Relaxed surfaces of Pt3Ir2P10 (P21/c)

Miller indices refer to the conventional cell with roughly a = 14.1 Å, b = 5.8 Å, c = 5.8 Å, beta = 90.1°. A slab's termination, or an adsorbate's site, needn't be the most stable one. Unless it was free, the lattice is the bulk crystal's, which may come from another functional.

A (100) slab (4 Ir, 20 P and 6 Pt atoms), relaxed in r2SCAN with the first 10 atoms held:
30
Lattice="5.7652 0 0 0 5.8066 0 0 0 26.6626" pbc="T T F"
P 3.525 2.389 11.222
P 5.123 5.293 11.222
P 2.188 0.183 12.914
P 0.694 3.086 12.914
Ir 2.891 2.41 13.529
Ir 5.757 5.313 13.529
P 5.062 1.689 13.873
P 3.585 4.593 13.873
P 2.18 1.687 15.646
P 0.703 4.59 15.646
P 0.701 2.163 7.221
P 2.182 5.066 7.221
Pt 0.043 0.031 7.929
Pt 2.839 2.934 7.929
P 3.508 0.644 8.306
P 5.139 3.547 8.306
P 0.641 0.811 10.03
P 2.241 3.714 10.03
Pt 2.896 0.176 10.594
Pt 5.751 3.079 10.594
Ir 0.006 0.968 15.991
Ir 2.876 3.871 15.991
P 3.586 0.247 16.575
P 5.061 3.15 16.575
P 0.644 0.947 18.374
P 2.239 3.85 18.374
Pt 2.929 0.3 18.773
Pt 5.719 3.203 18.773
P 3.563 2.442 19.386
P 5.085 5.346 19.386

A (102) slab (16 Ir, 80 P and 24 Pt atoms), relaxed in r2SCAN:
120
Lattice="5.7652 0 0 0 28.4733 0 0 0 25.0647" pbc="T T F"
P 3.59 10.409 7.31
P 5.058 24.646 7.31
P 5.035 13.403 7.373
P 3.613 27.64 7.373
P 0.739 8.978 7.625
P 2.143 23.215 7.625
Pt 5.734 11.224 7.824
Pt 2.914 25.46 7.824
Ir 2.932 14.181 7.926
Ir 5.716 28.417 7.926
P 5.065 2.102 8.097
P 2.235 11.934 8.093
P 3.583 16.339 8.097
P 0.648 26.171 8.093
P 2.171 0.538 8.3
P 0.711 14.774 8.3
P 3.568 4.892 8.408
P 5.08 19.129 8.408
Pt 2.866 8.494 8.462
Pt 0.017 22.73 8.462
Ir 2.961 2.74 8.767
Ir 5.687 16.976 8.767
Pt 5.736 5.657 9.009
P 5.14 7.96 9.002
Pt 2.912 19.894 9.009
P 3.508 22.197 9.002
P 0.714 3.398 9.126
P 2.168 17.634 9.126
P 2.225 6.345 9.352
P 0.658 20.582 9.352
P 5.096 11.086 10.038
P 3.551 25.322 10.038
P 3.584 14.053 10.097
P 5.063 28.29 10.097
P 2.192 9.511 10.408
P 0.69 23.748 10.408
Pt 2.855 11.814 10.498
Pt 0.028 26.051 10.498
Ir 2.874 0.569 10.635
Ir 0.009 14.806 10.635
P 3.569 2.773 10.92
P 5.079 17.01 10.92
P 0.634 12.553 11.02
P 2.249 26.79 11.02
Pt 5.722 9.004 11.137
Pt 2.925 23.241 11.137
P 5.086 5.491 11.218
P 3.562 19.728 11.218
P 0.708 1.06 11.265
P 2.174 15.297 11.265
Ir 5.737 3.277 11.586
Ir 2.911 17.514 11.586
Pt 2.859 6.242 11.734
Pt 0.023 20.479 11.734
P 3.487 8.532 11.842
P 5.161 22.768 11.842
P 2.176 3.983 12.134
P 0.707 18.219 12.134
P 0.621 6.938 12.211
P 2.262 21.174 12.211
P 3.59 0.368 12.931
P 3.503 11.65 12.854
P 5.058 14.605 12.931
P 5.144 25.886 12.854
P 0.605 10.056 13.223
P 2.278 24.293 13.223
Pt 5.742 12.345 13.331
Pt 2.906 26.582 13.331
Ir 0.028 1.074 13.478
Ir 2.855 15.311 13.478
P 5.057 3.291 13.8
P 2.203 13.096 13.847
P 3.591 17.528 13.8
P 0.679 27.333 13.847
Pt 2.84 9.583 13.927
Pt 0.043 23.82 13.927
P 3.517 6.034 14.044
P 5.131 20.271 14.044
P 2.196 1.578 14.144
P 0.686 15.815 14.144
Ir 2.891 3.781 14.429
Ir 5.756 18.018 14.429
Pt 5.737 6.774 14.567
Pt 2.911 21.01 14.567
P 5.075 9.077 14.656
P 3.573 23.313 14.656
P 0.702 4.534 14.968
P 2.214 7.502 15.026
P 2.181 18.771 14.968
P 0.669 21.739 15.026
P 5.107 12.242 15.713
P 3.54 26.479 15.713
P 5.051 0.953 15.938
P 3.597 15.19 15.938
P 2.258 10.628 16.063
Pt 2.853 12.931 16.056
P 0.625 24.864 16.063
Pt 0.029 27.167 16.056
Ir 2.805 1.611 16.298
Ir 0.078 15.848 16.298
Pt 5.748 10.094 16.602
Pt 2.899 24.331 16.602
P 0.685 13.696 16.657
P 2.197 27.932 16.657
P 3.594 3.813 16.765
P 5.054 18.05 16.765
P 0.7 2.249 16.968
P 5.117 6.653 16.971
P 2.183 16.486 16.968
P 3.531 20.89 16.971
Ir 0.05 4.407 17.139
Ir 2.833 18.644 17.139
Pt 2.851 7.364 17.241
Pt 0.032 21.6 17.241
P 3.622 9.61 17.44
P 5.026 23.846 17.44
P 2.153 5.184 17.692
P 0.73 19.421 17.692
P 0.707 8.179 17.755
P 2.175 22.415 17.755

A (101) slab (8 Ir, 40 P and 12 Pt atoms), relaxed in r2SCAN with the first 23 atoms held:
60
Lattice="5.7652 0 0 0 15.0531 0 0 0 25.2374" pbc="T T F"
Pt 2.883 11.824 10.677
P 3.577 2.602 11.41
P 3.525 8.381 11.368
P 5.125 11.497 11.497
P 5.062 5.659 11.698
Ir 0.008 3.424 11.81
Pt 5.758 9.213 11.785
P 5.125 14.734 11.905
P 2.243 9.988 12.146
Ir 2.891 6.244 12.241
Pt 2.876 0.456 12.266
P 2.18 4.01 12.353
P 0.694 7.066 12.641
P 2.243 13.225 12.554
P 0.642 1.288 12.683
Pt 0 12.898 13.374
P 5.071 3.677 14.107
P 5.123 9.455 14.065
P 3.522 12.571 14.194
P 3.585 6.733 14.396
Ir 2.874 4.499 14.508
Pt 2.889 10.287 14.482
P 3.522 0.755 14.602
P 2.142 9.933 7.368
Pt 0.082 10.583 8.258
P 5.022 7.238 8.664
P 3.57 10.524 8.825
P 5.017 1.484 8.877
P 3.561 4.499 9.028
Pt 2.866 8.173 9.141
P 3.54 13.633 9.205
Ir 2.912 2.347 9.26
P 0.696 3.004 9.534
P 0.615 8.737 9.496
Ir 5.667 5.252 9.57
Pt 5.718 14.467 9.66
P 2.154 5.981 9.836
P 2.224 0.166 9.858
P 0.659 12.21 9.873
P 0.644 11.068 14.815
Pt 5.751 1.525 14.95
Ir 5.75 7.329 14.921
P 0.688 5.103 15.063
P 2.231 2.355 15.304
P 2.174 8.158 15.317
P 0.598 14.308 15.315
Pt 2.864 13.901 15.936
P 3.549 4.871 16.832
P 4.996 13.531 16.833
P 3.503 10.569 16.859
Pt 0.004 11.316 17.034
Ir 0.04 5.51 17.17
P 5.043 7.755 17.222
P 5.012 1.859 17.271
P 2.155 12.214 17.41
Pt 2.844 2.741 17.478
Ir 2.826 8.405 17.483
P 2.145 6.232 17.789
P 0.611 3.436 17.865
P 0.717 9.261 17.857

A (001) slab (8 Ir, 40 P and 12 Pt atoms), relaxed in r2SCAN:
60
Lattice="5.7652 0 0 0 13.9866 0 0 0 25.899" pbc="T T F"
P 5.073 0.267 7.241
P 3.594 3.328 7.942
Ir 2.986 1.173 7.97
P 0.744 7.559 8.094
P 3.621 8.991 8.062
P 0.687 1.62 8.441
P 5.04 12.205 8.575
Pt 5.72 3.939 8.747
Pt 5.759 9.719 8.652
Pt 2.882 6.884 8.788
P 2.234 10.367 9.044
P 2.239 4.564 9.19
P 5.156 6.225 9.213
Ir 2.904 12.563 9.459
P 3.563 0.719 10.046
P 0.716 13.007 10.028
Ir 5.752 1.137 10.795
P 5.102 9.14 10.829
P 5.073 3.371 10.875
P 2.201 7.505 10.903
P 2.182 1.732 11.444
Pt 2.857 9.763 11.444
Pt 2.854 4.033 11.546
Pt 5.73 6.856 11.517
P 3.579 12.027 11.563
P 3.488 6.257 12.12
P 0.625 10.358 12.123
P 0.614 4.607 12.152
Ir 5.758 12.652 12.222
P 2.16 12.981 12.946
P 5.043 0.76 12.953
Ir 2.876 1.089 13.677
P 3.497 9.134 13.747
P 3.508 3.383 13.776
P 0.605 7.484 13.779
P 0.696 1.714 14.336
Pt 2.847 6.886 14.382
Pt 5.737 9.708 14.353
Pt 5.74 3.979 14.455
P 5.065 12.01 14.455
P 5.084 6.237 14.996
P 2.19 10.37 15.024
P 2.22 4.602 15.07
Ir 2.869 12.604 15.104
P 3.599 0.735 15.871
P 0.68 13.022 15.853
Ir 0.021 1.179 16.44
P 2.273 7.516 16.686
P 5.122 9.177 16.709
P 5.117 3.374 16.855
Pt 5.764 6.858 17.111
Pt 2.877 4.022 17.247
Pt 2.838 9.802 17.152
P 2.157 1.536 17.324
P 3.57 12.121 17.458
P 0.738 4.751 17.837
P 3.627 6.182 17.805
Ir 0.104 12.569 17.929
P 0.712 10.413 17.957
P 2.191 13.474 18.658
